Relaxed structures: amorphous SiO2/HfO2 with an oxide layer of 75% La and 25% Ta

Each slab has the added oxide between SiO2 below and HfO2 above. Learned potentials melted, quenched and relaxed it. DFT then relaxed only its middle, for up to 12 steps.

A slab (Hf24La6O110Si24Ta2), relaxed in r2SCAN:
166
Lattice="10.5 0 0 0 10.5 0 0 0 30" pbc="T T F"
O 7.79 6.24 5.447
O 10.41 6.859 5.438
O 4.939 6.402 5.499
O 6.233 4.165 5.673
O 9.533 4.225 5.778
O 2.525 7.428 5.822
O 0.733 9.463 5.809
O 2.498 0.951 5.987
Si 6.339 5.727 6.003
Si 9.263 5.832 6.03
O 10.414 1.648 6.094
O 7.831 2.153 6.069
O 5.089 1.95 6.231
Si 0.988 7.881 6.158
Si 1.001 0.464 6.435
Si 6.422 2.822 6.54
Si 9.294 2.764 6.503
Si 3.802 6.824 6.614
Si 3.625 1.691 6.899
O 2.949 3.075 7.386
O 3.467 5.588 7.648
O 6.349 5.993 7.609
O 4.55 7.909 7.58
O 9.305 6.053 7.654
O 0.857 7.606 7.76
O 0.977 0.293 8.041
O 1.061 4.887 7.997
O 3.947 0.714 8.133
O 9.174 3.035 8.127
O 6.599 3.22 8.127
O 7.126 8.416 8.084
Si 2.572 4.368 8.26
Si 5.906 7.375 8.315
Si 0.24 6.236 8.39
O 9.079 9.995 8.773
O 6.504 0.295 8.877
Si 7.905 3.385 9.104
Si 7.565 9.588 9.103
Si 4.99 0.581 9.35
Si 0.073 10.322 9.293
O 7.782 4.854 9.803
O 2.843 4.057 9.881
O 5.712 7.203 9.884
O 0.228 6.431 9.964
O 5.169 1.934 10.242
O 0.557 9.078 10.184
O -0.001 1.091 10.289
O 8.056 2.386 10.36
O 4.35 9.969 10.356
O 7.278 9.174 10.684
Si 1.024 7.613 10.787
O 2.599 7.445 10.864
O 8.259 7.108 11.207
Si 6.551 7.643 11.213
Si 7.799 5.54 11.292
Si 2.714 3.728 11.493
O 1.415 2.752 11.691
Si 0.317 1.6 11.767
Si 5.317 2.018 11.843
Si 8.186 2.866 11.897
Si 4.57 9.736 11.942
O 6.386 6.01 11.996
O 4.012 2.905 12.224
O 8.586 4.413 12.164
O 5.419 8.385 12.234
O 0.459 7.51 12.303
O 5.299 0.556 12.52
O 9.394 1.981 12.525
O 6.693 2.625 12.483
O 0.812 0.323 12.628
O 2.602 4.878 12.576
O 3.187 9.666 12.825
La 9.304 8.868 12.984
La 2.869 7.061 13.122
Si 1.929 10.331 13.719
O 8.073 7.463 14.245
O 4.665 6.214 14.281
O 1.144 9.018 14.308
O 2.239 0.924 14.849
La 4.277 3.897 14.758
O 6.75 4.116 14.857
Hf 6.62 6.124 14.857
O 8.492 10.12 14.91
O 5.378 1.786 15.158
La 7.536 1.967 15.519
O 10.326 3.453 15.453
O 6.05 7.949 15.826
O 2.302 6.752 15.95
Hf 7.97 8.605 16.054
O 2.844 2.939 16.246
Hf 1.345 8.415 16.23
O 3.342 9.096 16.235
O 9.945 7.765 16.267
Ta 0.994 2.45 16.397
O 5.194 5.507 16.628
O 7.715 6.01 16.614
La 4.111 0.749 16.724
Hf 4.254 7.314 16.724
O 0.149 0.794 16.92
O 6.702 10.46 16.929
La 9.823 5.394 17.287
O 5.439 3.097 17.925
O 8.276 3.416 17.877
O 0.812 3.45 17.977
Hf 6.554 4.847 18.035
O 5.337 8.593 18.211
O 8.463 8.832 18.208
O 1.223 9.154 18.163
O 3.171 7.078 18.611
Hf 10.083 10.339 18.658
Ta 6.69 10.01 18.765
O 3.009 1.708 18.915
O 8.103 5.873 19.12
O 8.2 0.736 19.176
O 0.081 6.687 19.231
O 5.444 0.677 19.436
O 5.45 5.803 19.387
Hf 4.796 2.609 19.707
Hf 8.629 2.701 19.749
Hf 1.63 7.906 19.699
O 0.072 1.345 19.754
Hf 1.551 2.768 19.807
Hf 8.762 7.496 19.846
Hf 4.846 7.564 19.869
O 6.786 3.431 20.252
O 10.222 3.806 20.347
O 6.827 8.648 20.282
O 10.286 9.03 20.306
O 3.246 3.797 20.37
O 3.292 8.851 20.422
O 1.534 2.466 21.968
O 5.032 2.465 21.968
O 8.532 2.465 21.97
O 1.53 7.715 21.97
O 5.033 7.715 21.972
O 8.532 7.716 21.972
O 1.536 4.991 22.162
O 5.032 4.99 22.165
O 8.533 4.989 22.168
O 1.534 10.241 22.165
O 5.035 10.24 22.164
O 8.532 10.239 22.169
Hf 3.284 3.876 22.453
Hf 6.782 3.877 22.453
Hf 10.284 3.877 22.453
Hf 3.283 9.127 22.453
Hf 6.783 9.126 22.458
Hf 10.283 9.126 22.456
Hf 1.534 1.213 23.552
Hf 5.034 1.211 23.552
Hf 8.533 1.212 23.553
Hf 1.535 6.461 23.552
Hf 5.033 6.461 23.554
Hf 8.534 6.461 23.554
O 3.283 2.505 23.925
O 6.779 2.503 23.924
O 10.284 2.503 23.923
O 3.279 7.755 23.924
O 6.783 7.754 23.929
O 10.283 7.751 23.927
O 3.284 0.064 23.978
O 6.782 0.064 23.983
O 10.284 0.064 23.979
O 3.284 5.314 23.981
O 6.782 5.315 23.978
O 10.286 5.311 23.978

A slab (Hf24La6O110Si24Ta2), relaxed in r2SCAN:
166
Lattice="10.5 0 0 0 10.5 0 0 0 30" pbc="T T F"
O 7.074 5.351 5.439
O 8.519 3.264 5.51
O 4.987 6.878 5.599
O 9.658 9.838 5.631
O 0.181 1.954 5.779
O 0.359 4.674 5.791
O 10.15 7.222 5.802
O 5.812 2.971 5.878
O 3.707 4.437 5.914
O 2.232 6.563 5.869
O 7.643 7.976 5.88
Si 7.146 3.866 6.108
Si 6.57 6.749 6.09
Si 9.993 3.36 6.202
Si 3.713 6.039 6.262
Si 9.18 8.419 6.307
Si 0.029 0.477 6.43
Si 0.732 6.16 6.371
O 3.584 1.677 6.522
Si 4.358 3.107 6.611
O 1.559 10.446 6.639
Si 2.772 0.63 7.481
O 7.267 3.893 7.732
O 6.54 6.491 7.678
O 9.819 3.483 7.813
O 9.779 0.637 7.875
O 3.912 6.239 7.866
O 9.44 8.628 7.926
O 0.684 6.24 8.001
O 3.672 9.899 8.082
O 4.418 3.445 8.182
O 2.139 1.494 8.709
Si 8.556 4.02 8.687
Si 5.299 6.483 8.69
O 8.817 5.601 9.01
Si 9.726 9.904 8.951
O 5.172 7.958 9.239
Si 10.34 6.119 9.38
Si 4.601 9.452 9.383
O 5.895 10.429 9.422
Si 4.545 3.879 9.716
O 5.315 5.344 9.846
O 8.484 10.002 9.901
O 0.543 10.224 9.872
O 8.212 3.132 9.998
Si 1.351 1.133 10.075
O 0.681 5.002 10.151
O 3.08 3.894 10.404
O 0.593 2.527 10.479
O 5.534 2.867 10.47
O 10.261 7.331 10.491
Si 7.039 10.156 10.569
Si 1.514 3.854 10.87
O 3.922 9.403 10.853
Si 7.036 2.624 11.014
O 2.354 1.049 11.298
O 7.157 1.055 11.405
O 6.718 8.837 11.38
Si 9.912 7.057 12.101
O 8.932 5.783 12.193
O 7.258 3.369 12.415
O 3.788 7.184 12.388
Si 3.871 8.8 12.386
O 1.425 4.118 12.451
La 6.615 7.087 12.694
Si 2.779 0.837 12.833
O 9.119 8.303 12.839
O 4.238 1.427 13.01
O 2.676 9.716 13.017
La 9.489 3.644 13.24
O 0.668 7.041 13.189
O 5.084 9.005 13.492
La 2.754 5.59 13.785
O 1.698 1.541 13.869
O 5.637 5.125 13.96
La 5.819 2.47 14.103
Ta 10.288 8.535 14.498
O 8.421 2.14 14.839
O 8.387 5.045 14.877
O 9.402 10.153 14.914
O 3.314 3.421 15.017
O 6.821 0.172 15.057
Si 1.879 2.658 15.083
O 0.65 3.743 15.077
O 1.448 9.082 15.139
O 6.268 7.309 15.281
Hf 5.435 9.332 15.491
Si 8.31 0.696 15.551
Ta 6.709 5.434 15.566
O 9.68 7.429 15.775
O 4.205 0.407 15.904
O 2.05 6.138 15.979
O 5.912 3.797 16.211
O 1.882 1.798 16.469
Hf 2.262 10.272 16.505
La 10.218 5.376 16.626
O 3.582 8.597 16.958
O 8.36 0.602 17.181
La 4.266 2.559 17.401
O 7.594 5.683 17.35
O 6.193 9.174 17.39
Hf 2.791 6.739 17.684
O 0.807 9.792 17.794
O 3.001 4.765 18.338
O 3.122 0.337 18.427
O 1.113 7.032 18.589
O 5.79 0.786 18.728
O 9.58 4.086 18.707
Hf 4.662 9.431 18.721
Hf 7.604 10.004 18.706
O 5.968 3.393 18.906
Hf 7.579 4.47 18.917
O 8.987 8.668 19.119
O 4.136 7.444 19.166
Hf 0.356 8.776 19.303
O 6.265 8.691 19.864
O 1.243 2.488 19.955
O 3.868 2.564 20.148
Hf 2.707 4.223 20.204
Hf 2.545 0.923 20.252
Hf 6.196 1.901 20.338
O 7.304 5.798 20.323
Hf 5.687 6.91 20.406
O 7.633 0.446 20.544
O 7.957 3.091 20.523
Hf 10.014 3.307 20.49
O 0.972 10.176 20.68
O 0.783 4.848 20.806
O 4.278 5.348 20.815
O 4.228 10.398 20.755
O 2.524 1.431 22.401
O 6.029 1.428 22.4
O 9.526 1.431 22.404
O 2.523 6.682 22.402
O 6.028 6.678 22.398
O 9.529 6.679 22.398
O 2.527 4.152 22.597
O 6.027 4.151 22.59
O 9.528 4.151 22.599
O 2.526 9.404 22.599
O 6.028 9.4 22.593
O 9.526 9.402 22.594
Hf 0.775 0.018 22.886
Hf 4.278 0.016 22.883
Hf 7.777 0.018 22.884
Hf 0.777 5.268 22.886
Hf 4.277 5.266 22.882
Hf 7.778 5.266 22.88
Hf 2.527 2.68 23.986
Hf 6.027 2.68 23.983
Hf 9.526 2.68 23.99
Hf 2.526 7.93 23.987
Hf 6.027 7.928 23.983
Hf 9.526 7.929 23.984
O 0.776 1.385 24.361
O 4.276 1.383 24.355
O 7.777 1.385 24.36
O 0.777 3.828 24.413
O 4.278 3.825 24.409
O 7.773 3.828 24.41
O 0.775 6.635 24.36
O 4.279 6.633 24.356
O 7.778 6.634 24.353
O 0.774 9.078 24.411
O 4.278 9.075 24.41
O 7.776 9.076 24.411

A slab (Hf24La6O110Si24Ta2), relaxed in r2SCAN:
166
Lattice="10.5 0 0 0 10.5 0 0 0 29" pbc="T T F"
O 1.726 0.815 5.04
O 8.563 4.352 5.093
O 4.494 1.259 5.238
O 8.873 7.211 5.173
O 9.904 9.843 5.161
O 7.326 1.817 5.363
O 9.898 2.016 5.398
O 2.766 3.223 5.421
O 5.592 3.574 5.645
Si 0.227 0.651 5.702
Si 2.967 1.622 5.732
Si 8.208 5.837 5.749
O 6.58 5.995 5.702
Si 8.563 2.838 5.779
Si 5.797 2.002 5.906
O 1.761 5.754 5.925
Si 9.53 8.482 5.988
Si 2.728 4.519 6.374
Si 5.654 4.928 6.51
O 0.451 7.987 6.542
O 4.114 5.325 6.636
Si 1.43 6.865 7.076
O 8.553 8.902 7.201
O 0.432 0.506 7.317
O 2.876 1.287 7.326
O 8.64 5.703 7.32
O 8.455 3.114 7.392
O 5.712 1.647 7.477
O 2.737 7.598 7.707
O 2.188 3.916 7.79
O 6.353 4.644 7.956
Si 7.969 4.474 8.167
Si 1.719 0.686 8.301
O 0.811 6.047 8.328
O 6.681 10.021 8.619
Si 8.082 9.222 8.699
Si 6.07 0.966 8.916
Si 1.579 4.792 8.975
O 2.042 9.78 8.955
Si 2.788 8.386 9.136
O 1.44 1.728 9.509
O 8 7.862 9.583
O 8.982 10.242 9.618
O 8.262 4.498 9.718
O 4.283 8.591 9.654
O 7.221 1.713 9.788
O 0.425 4.21 9.917
O 2.835 5.224 9.913
O 4.902 0.571 9.978
O 2.057 7.667 10.422
Si 8.397 0.914 10.614
O 9.593 1.998 10.8
Si 4.867 9.619 10.786
Si 0.707 1.703 10.955
Si 2.57 6.285 11.11
Si 7.48 7.803 11.136
O 6.24 8.842 11.21
Si 7.951 4.805 11.254
O 7.182 6.213 11.412
Si 0.426 4.426 11.52
O 0.932 0.382 11.755
O 1.02 2.987 11.992
O 7.226 3.582 11.996
O 9.423 4.836 12.021
O 1.282 5.726 11.955
O 3.877 6.471 11.995
O 8.029 0.451 12.126
O 4.056 9.913 12.153
O 8.514 8.217 12.313
O 5.177 2.191 12.918
Si 6.17 3.398 13.254
La 1.767 9.494 13.31
O 5.452 4.823 13.355
Si 4.216 5.832 13.48
La 9.325 2.138 13.704
Ta 8.195 9.552 13.807
Hf 4.835 0.498 13.87
O 2.892 5.218 14.118
O 6.212 9.515 14.053
O 10.028 10.165 14.132
O 7.112 3.109 14.534
O 10.37 3.922 14.478
La 9.916 6.28 14.467
O 4.559 7.058 14.465
O 3.072 0.291 14.644
O 1.259 7.643 14.596
O 7.923 0.599 14.999
O 8.311 8.177 15.086
O 5.266 1.35 15.71
Hf 2.661 6.536 15.681
La 5.948 8.084 16.038
O 1.023 1.987 16.075
O 9.073 2.409 16.247
O 8.916 5.231 16.212
O 1.018 5.402 16.164
Hf 7.059 1.998 16.384
Ta 0.156 3.69 16.426
O 3.61 8.259 16.474
La 9.87 0.183 16.811
O 3.845 5.336 16.785
La 3.256 1.715 16.97
O 7.584 0.35 17.617
O 6.842 6.743 17.742
O 6.928 3.547 17.765
O 1.83 3.569 17.925
Hf 8.217 5.227 18.02
O 1.891 7.037 18.05
O 2.377 10.367 18.085
O 9.829 3.924 18.29
Hf 3.324 8.559 18.388
O 5.3 9.043 18.5
O 5.227 1.484 18.65
Hf 3.1 5.234 18.565
O 10.386 9.081 18.814
O 10.373 1.407 18.857
O 9.36 6.428 19.123
Hf 6.54 0.077 19.298
O 4.22 6.838 19.303
O 4.22 3.905 19.389
Hf 0.714 3.241 19.59
Hf 6.014 3.245 19.577
Hf 0.523 7.23 19.555
Hf 6.163 7.153 19.587
Hf 1.052 0.02 19.663
O 1.566 5.224 20.049
O 6.977 5.201 19.97
O 7.245 8.768 20.142
O 7.306 1.743 20.18
O 2.031 1.788 20.167
O 2.099 8.712 20.156
O 0.735 3.488 21.758
O 5.985 3.488 21.764
O 0.733 6.989 21.759
O 5.983 6.99 21.764
O 0.733 10.488 21.759
O 5.982 10.489 21.765
O 3.264 3.489 21.957
O 8.512 3.49 21.961
O 3.262 6.989 21.958
O 8.51 6.992 21.962
O 3.261 10.489 21.958
O 8.51 10.49 21.961
Hf 2.15 1.739 22.242
Hf 7.399 1.74 22.249
Hf 2.151 5.237 22.242
Hf 7.4 5.24 22.248
Hf 2.149 8.739 22.242
Hf 7.397 8.74 22.251
Hf 4.736 3.488 23.348
Hf 9.988 3.489 23.346
Hf 4.733 6.987 23.348
Hf 9.986 6.989 23.345
Hf 4.733 10.488 23.349
Hf 9.986 10.489 23.345
O 0.781 1.74 23.713
O 6.03 1.738 23.721
O 0.782 5.237 23.713
O 6.03 5.238 23.718
O 0.781 8.739 23.716
O 6.029 8.739 23.723
O 3.588 1.74 23.771
O 8.841 1.74 23.774
O 3.59 5.239 23.772
O 8.842 5.242 23.773
O 3.588 8.739 23.77
O 8.841 8.741 23.774

A slab (Hf24La6O110Si24Ta2), relaxed in r2SCAN:
166
Lattice="10.5 0 0 0 10.5 0 0 0 29" pbc="T T F"
O 9.453 1.031 5.027
O 2.692 1.472 5.04
O 0.976 9.902 5.019
O 9.105 8.671 5.226
O 3.424 9.337 5.213
O 3.265 4.152 5.262
O 4.354 6.725 5.286
O 8.498 3.562 5.409
Si 9.963 10.041 5.539
Si 2.359 10.477 5.635
O 0.69 3.065 5.658
O 5.934 4.643 5.697
Si 9.647 2.476 5.822
Si 2.338 2.895 5.79
O 8.193 6.123 5.753
Si 4.397 5.188 5.901
Si 4.208 8.184 6.033
Si 7.524 4.675 6.137
O 5.645 8.907 6.311
Si 8.807 7.499 6.359
O 10.143 7.243 7.223
O 9.979 10.101 7.161
O 2.252 0.192 7.267
O 2.799 2.696 7.347
O 9.347 2.107 7.386
O 3.351 7.867 7.386
O 7.481 0.161 7.513
O 3.961 5.355 7.469
O 7.769 8.031 7.466
Si 6.704 9.219 7.496
O 7.533 4.379 7.724
Si 9.003 0.622 7.943
Si 2.952 1.328 8.211
Si 3.072 6.487 8.221
O 1.5 6.109 8.354
O 4.458 0.77 8.475
Si 0.396 7.332 8.689
O 5.949 9.185 8.895
O 0.946 8.857 9.138
Si 7.987 4.049 9.23
O 9.669 0.417 9.389
O 9.584 4.202 9.374
O 1.914 0.993 9.481
O 7.592 2.527 9.707
O 3.617 6.724 9.726
Si 5.095 10.303 9.666
Si 0.699 10.371 9.77
O 10.089 6.928 10.036
O 7.193 5.143 10.121
O 1.576 4.277 10.433
O 4.052 9.349 10.484
O 6.013 0.667 10.664
Si 0.039 3.996 10.681
O 5.846 7.371 10.827
Si 4.285 7.763 10.8
Si 7.179 1.724 11.078
O 10.299 2.512 11.236
Si 6.846 6.204 11.288
O 0.449 10.438 11.398
Si 9.751 6.659 11.623
O 8.395 0.916 11.821
O 9.907 5.016 11.835
O 8.161 6.954 11.812
Si 10.012 1.149 12.005
O 6.561 2.819 12.057
La 2.967 4.813 12.087
O 3.571 7.274 12.153
O 6.106 5.378 12.467
O 0.022 7.35 12.816
Si 6.144 3.896 13.198
O 1.368 3.577 13.457
O 4.588 3.677 13.543
O 10.441 1.305 13.582
O 4.962 9.042 13.657
O 2.717 5.853 14.114
Ta 3.627 7.565 14.164
Si 1.106 2.23 14.338
O 7.27 3.878 14.365
O 7.061 1.054 14.707
O 2.506 1.539 14.693
La 9.744 4.724 14.739
O 2.246 8.573 14.815
Ta 6.26 9.833 14.796
La 10.06 8.576 14.88
O 7.673 8.718 14.997
La 3.27 3.975 15.534
O 4.697 6.917 15.499
O 0.617 2.953 15.745
O 10.191 6.509 16.021
Hf 7.155 2.542 16.059
O 0.293 10.159 16.212
O 5.29 3.103 16.251
O 5.239 10.14 16.277
La 2.609 10.361 16.318
O 8.812 3.599 16.565
O 3.649 4.597 17.777
La 5.15 6.708 17.835
O 9.22 1.265 17.924
O 6.608 1.568 17.917
Hf 10.42 2.947 17.935
O 9.265 8.446 17.92
O 3.845 8.749 17.93
O 1.317 1.352 17.979
O 3.964 1.377 18.029
O 6.46 4.683 18.033
O 0.886 4.853 17.956
O 1.302 8.409 17.985
Hf 0.034 6.787 18.073
O 6.54 8.618 18.114
Hf 10.378 10.119 18.292
Hf 5.08 3.142 18.399
Hf 5.207 10.198 18.439
O 8.909 6.379 19.202
O 8.937 3.297 19.373
Hf 2.385 4.87 19.486
O 3.554 6.596 19.548
Hf 7.87 8.317 19.504
Hf 2.558 1.423 19.621
Hf 7.89 1.41 19.553
Hf 7.645 4.867 19.613
Hf 2.599 8.409 19.57
O 8.92 10.119 19.795
O 1.102 3.096 19.905
O 3.65 3.195 19.865
O 1.076 6.652 19.948
O 3.717 10.184 19.921
O 6.405 3.078 20.048
O 6.515 6.661 20.023
O 1.15 10.156 19.974
O 6.435 10.336 20.031
O 2.301 1.409 21.67
O 7.552 1.409 21.672
O 2.301 4.903 21.668
O 7.55 4.905 21.673
O 2.299 8.408 21.666
O 7.548 8.407 21.671
O 5.023 1.404 21.86
O 10.273 1.412 21.866
O 5.022 4.901 21.865
O 10.271 4.907 21.864
O 5.021 8.403 21.862
O 10.271 8.408 21.866
Hf 0.885 6.657 22.15
Hf 0.89 3.16 22.154
Hf 6.14 3.154 22.153
Hf 6.136 6.653 22.154
Hf 0.887 10.159 22.152
Hf 6.138 10.155 22.153
Hf 3.555 1.403 23.253
Hf 8.804 1.409 23.257
Hf 3.552 4.901 23.254
Hf 8.803 4.906 23.257
Hf 3.55 8.402 23.251
Hf 8.8 8.406 23.256
O 2.26 3.157 23.629
O 7.509 3.157 23.63
O 2.256 6.658 23.621
O 7.505 6.66 23.628
O 2.257 10.154 23.625
O 7.506 10.157 23.628
O 4.702 3.15 23.679
O 9.952 3.16 23.683
O 4.697 6.651 23.677
O 9.948 6.656 23.679
O 4.699 10.153 23.675
O 9.948 10.159 23.677

A slab (Hf24La6O110Si24Ta2), relaxed in r2SCAN:
166
Lattice="10.5 0 0 0 10.5 0 0 0 30" pbc="T T F"
O 9.097 1.572 5.491
O 8.231 4.339 5.58
O 7.171 6.848 5.581
O 8.261 9.441 5.637
O 0.413 10.182 5.88
Si 9.341 0.075 6.142
O 3.192 10.084 6.232
Si 8.939 3.014 6.283
O 5.529 4.785 6.252
Si 7.1 5.345 6.261
Si 7.196 8.347 6.269
O 5.653 8.899 6.287
O 5.599 0.946 6.465
O 2.897 3.779 6.704
O 10.487 3.394 6.794
Si 4.717 10.113 6.852
Si 1.708 10.411 6.864
O 1.726 1.472 7.303
O 7.702 2.66 7.307
Si 4.393 4.19 7.31
Si 1.526 3.075 7.368
Si 6.295 1.896 7.604
O 9.164 0.213 7.76
O 7.541 5.536 7.821
O 7.702 8.119 7.798
O 5.116 2.912 8.006
O 1.435 9.415 8.12
O 4.138 5.215 8.543
O 4.487 10.1 8.461
O 6.744 0.899 8.795
Si 7.386 6.855 8.765
O 1.603 3.578 8.901
Si 8.28 0.438 9.08
O 5.848 6.997 9.264
Si 1.426 9.259 9.723
O 3.262 1.712 9.812
O 9.078 1.691 9.828
Si 5.053 5.69 9.805
Si 3.925 0.215 9.855
O 8.339 6.747 10.056
O 6.017 4.509 10.218
O 0.294 10.293 10.201
Si 2.191 2.863 10.253
O 1.179 7.765 10.258
O 8.107 9.867 10.307
O 2.809 9.702 10.393
O 5.138 0.144 10.873
Si 10.272 1.158 10.852
O 0.946 2.202 11.072
O 4.216 6.13 11.115
La 7.074 2.921 11.244
O 8.771 4.344 11.195
O 2.814 3.946 11.25
Si 8.748 5.905 11.408
Si 1.016 7.31 11.817
O 10.17 6.482 11.88
Si 8.175 10.188 11.923
Si 3.281 5.243 12.098
O 9.424 0.734 12.169
O 2.122 6.313 12.437
Si 5.26 0.213 12.498
O 6.91 0.532 12.456
O 7.849 6.342 12.739
O 0.979 8.633 12.773
O 8.276 8.882 12.795
O 4.448 1.453 13.057
O 4.879 9.406 13.346
O 6.98 3.247 13.45
O 3.978 4.828 13.493
Si 8.211 7.568 13.741
O 9.655 7.642 14.52
O 1.101 0.277 14.642
Ta 0.686 8.816 14.67
Ta 7.602 2.421 14.942
La 4.565 7.633 14.864
O 7.107 7.601 14.927
O 8.98 0.943 15.064
Si 3.71 4.466 15.128
La 3.917 0.708 15.184
O 6.381 0.927 15.232
O 9.109 3.76 15.23
O 2.102 4.748 15.278
O 2.196 8.102 15.256
O 3.969 2.96 15.636
Si 10.447 0.784 15.732
O 4.735 5.534 15.84
Hf 0.41 4.246 16.14
O 6.776 3.258 16.344
O 4.972 9.316 16.33
La 7.604 5.395 16.445
O 10.297 9.746 16.393
La 7.417 9.752 16.447
O 0.357 2.141 16.494
O 10.016 5.915 16.6
O 3.609 0.608 18.015
La 4.959 2.66 18.045
O 6.311 0.418 18.189
O 8.882 0.74 18.182
O 0.926 4.201 18.162
O 6.208 7.757 18.23
O 8.84 7.881 18.203
O 8.93 4.187 18.273
O 3.626 4.568 18.277
O 6.342 4.766 18.332
O 3.631 7.733 18.305
O 0.874 7.816 18.417
Hf 4.769 9.477 18.52
O 0.877 0.724 18.554
Hf 10.126 6.167 18.638
Hf 10.138 2.429 18.723
Hf 10.172 9.518 18.723
Hf 4.796 6.125 18.799
Hf 2.392 0.806 19.842
Hf 7.487 0.764 19.846
Hf 2.317 4.291 19.826
O 3.383 2.546 19.906
Hf 7.567 4.25 19.888
Hf 2.277 7.796 19.895
Hf 7.479 7.82 19.855
O 8.634 6.07 20.011
O 8.708 2.458 20.121
O 3.416 9.547 20.077
O 8.666 9.554 20.11
O 6.226 2.554 20.17
O 0.884 2.63 20.301
O 0.891 5.973 20.253
O 3.41 6.067 20.276
O 6.097 9.5 20.282
O 6.115 6.138 20.384
O 0.89 9.465 20.362
O 2.04 0.79 21.978
O 7.292 0.798 21.985
O 2.042 4.294 21.979
O 7.293 4.288 21.985
O 2.042 7.792 21.983
O 7.291 7.792 21.984
O 4.764 0.794 22.174
O 10.013 0.792 22.174
O 4.764 4.292 22.177
O 10.015 4.294 22.176
O 4.765 7.792 22.178
O 10.013 7.793 22.177
Hf 0.629 2.543 22.46
Hf 5.882 2.543 22.47
Hf 0.63 6.044 22.465
Hf 5.879 6.041 22.467
Hf 0.629 9.543 22.464
Hf 5.879 9.544 22.465
Hf 3.293 0.791 23.563
Hf 8.545 0.792 23.568
Hf 3.292 4.29 23.566
Hf 8.545 4.291 23.569
Hf 3.294 7.791 23.567
Hf 8.544 7.792 23.568
O 1.999 2.543 23.933
O 7.25 2.545 23.948
O 1.999 6.043 23.941
O 7.25 6.044 23.94
O 1.999 9.546 23.938
O 7.249 9.546 23.938
O 4.44 2.54 23.992
O 9.693 2.541 23.989
O 4.44 6.041 23.992
O 9.691 6.042 23.991
O 4.44 9.542 23.989
O 9.691 9.543 23.991
